Relaxed structures: NiAl(110) on HfO2(001) (baddeleyite structure)

The metal film is strained to fit the substrate, and the learned potential PET-MAD placed it. DFT then relaxed the substrate's upper half and the film's two nearest planes, with the rest of the film rigid.

The substrate's slab alone (32 Hf and 64 O atoms), relaxed in r2SCAN+rVV10:
96
Lattice="5.0923 0 0 0 20.7355 0 0 0 28.894" pbc="T T F"
O 1.488 1.514 5.5
O 1.488 6.698 5.5
O 1.488 11.882 5.5
O 1.488 17.066 5.5
O 3.795 4.166 5.854
O 3.795 9.35 5.854
O 3.795 14.534 5.854
O 3.795 19.718 5.854
Hf 0.268 0.239 6.414
Hf 0.268 5.423 6.414
Hf 0.268 10.606 6.414
Hf 0.268 15.79 6.414
Hf 2.623 2.763 6.657
Hf 2.623 7.946 6.657
Hf 2.623 13.13 6.657
Hf 2.623 18.314 6.657
O 4.128 1.546 7.155
O 4.128 6.729 7.155
O 4.128 11.913 7.155
O 4.128 17.097 7.155
O 1.038 3.871 7.583
O 1.038 9.055 7.583
O 1.038 14.238 7.583
O 1.038 19.422 7.583
O 1.408 1.202 8.057
O 1.408 6.386 8.057
O 1.408 11.57 8.057
O 1.408 16.754 8.057
O 3.356 3.508 8.587
O 3.356 8.692 8.587
O 3.356 13.876 8.587
O 3.356 19.06 8.587
Hf 5.029 2.372 8.974
Hf 5.029 7.555 8.974
Hf 5.029 12.739 8.974
Hf 5.029 17.923 8.974
Hf 2.172 4.947 9.362
Hf 2.172 10.131 9.362
Hf 2.172 15.315 9.362
Hf 2.172 20.499 9.362
O 3.828 0.927 9.732
O 3.828 6.111 9.732
O 3.828 11.295 9.732
O 3.828 16.479 9.732
O 0.587 3.844 10.377
O 0.587 9.028 10.377
O 0.587 14.211 10.377
O 0.587 19.395 10.377
O 1.056 1.32 10.68
O 1.056 6.504 10.68
O 1.056 11.688 10.68
O 1.056 16.872 10.68
O 2.944 4.243 11.218
O 2.944 9.427 11.218
O 2.944 14.61 11.218
O 2.944 19.794 11.218
Hf 4.582 0.235 11.625
Hf 4.582 5.419 11.625
Hf 4.582 10.603 11.625
Hf 4.582 15.787 11.625
Hf 1.735 2.82 12.008
Hf 1.735 8.004 12.008
Hf 1.735 13.188 12.008
Hf 1.735 18.371 12.008
O 3.397 1.668 12.402
O 3.397 6.852 12.402
O 3.397 12.036 12.402
O 3.397 17.22 12.402
O 0.267 3.987 12.916
O 0.267 9.171 12.916
O 0.267 14.355 12.916
O 0.267 19.538 12.916
O 0.622 1.32 13.426
O 0.622 6.504 13.426
O 0.622 11.688 13.426
O 0.622 16.872 13.426
O 2.643 3.656 13.817
O 2.643 8.84 13.817
O 2.643 14.024 13.817
O 2.643 19.207 13.817
Hf 4.135 2.424 14.332
Hf 4.135 7.608 14.332
Hf 4.135 12.792 14.332
Hf 4.135 17.976 14.332
Hf 1.404 4.953 14.572
Hf 1.404 10.137 14.572
Hf 1.404 15.321 14.572
Hf 1.404 20.505 14.572
O 2.962 1.029 15.142
O 2.962 6.213 15.142
O 2.962 11.396 15.142
O 2.962 16.58 15.142
O 0.181 3.678 15.48
O 0.181 8.862 15.48
O 0.181 14.046 15.48
O 0.181 19.23 15.48

The strained film alone (36 Al and 36 Ni atoms), relaxed in r2SCAN+rVV10:
72
Lattice="5.0923 0 0 0 20.7355 0 0 0 28.894" pbc="T T F"
Al 2.754 0.342 17.706
Al 1.057 2.646 17.706
Al 4.452 4.95 17.706
Al 2.754 7.254 17.706
Al 1.057 9.558 17.706
Al 4.452 11.862 17.706
Al 2.754 14.166 17.706
Al 1.057 16.47 17.706
Al 4.452 18.774 17.706
Ni 0.208 0.342 17.876
Ni 3.603 2.646 17.876
Ni 1.906 4.95 17.876
Ni 0.208 7.254 17.876
Ni 3.603 9.558 17.876
Ni 1.906 11.862 17.876
Ni 0.208 14.166 17.876
Ni 3.603 16.47 17.876
Ni 1.906 18.774 17.876
Ni 1.905 1.494 19.805
Al 4.452 1.494 19.78
Ni 0.208 3.798 19.805
Al 2.754 3.798 19.78
Al 1.057 6.102 19.78
Ni 3.603 6.102 19.805
Ni 1.905 8.406 19.805
Al 4.452 8.406 19.78
Ni 0.208 10.71 19.805
Al 2.754 10.71 19.78
Al 1.057 13.014 19.78
Ni 3.603 13.014 19.805
Ni 1.905 15.318 19.805
Al 4.452 15.318 19.78
Ni 0.208 17.622 19.805
Al 2.754 17.622 19.78
Al 1.057 19.926 19.78
Ni 3.603 19.926 19.805
Ni 0.209 0.343 21.789
Al 2.755 0.343 21.789
Al 1.057 2.647 21.789
Ni 3.603 2.647 21.789
Ni 1.906 4.951 21.789
Al 4.452 4.951 21.789
Ni 0.209 7.254 21.789
Al 2.755 7.254 21.789
Al 1.057 9.558 21.789
Ni 3.603 9.559 21.789
Ni 1.906 11.862 21.789
Al 4.452 11.862 21.789
Ni 0.209 14.166 21.789
Al 2.755 14.166 21.789
Al 1.057 16.47 21.789
Ni 3.603 16.47 21.789
Ni 1.906 18.774 21.789
Al 4.452 18.774 21.789
Ni 1.906 1.495 23.81
Al 4.452 1.495 23.81
Ni 0.209 3.799 23.81
Al 2.755 3.799 23.81
Al 1.057 6.103 23.81
Ni 3.603 6.103 23.81
Ni 1.906 8.406 23.81
Al 4.452 8.406 23.81
Ni 0.209 10.71 23.81
Al 2.755 10.71 23.81
Al 1.057 13.014 23.81
Ni 3.603 13.014 23.81
Ni 1.906 15.318 23.81
Al 4.452 15.318 23.81
Ni 0.209 17.622 23.81
Al 2.755 17.622 23.81
Al 1.057 19.926 23.81
Ni 3.603 19.926 23.81
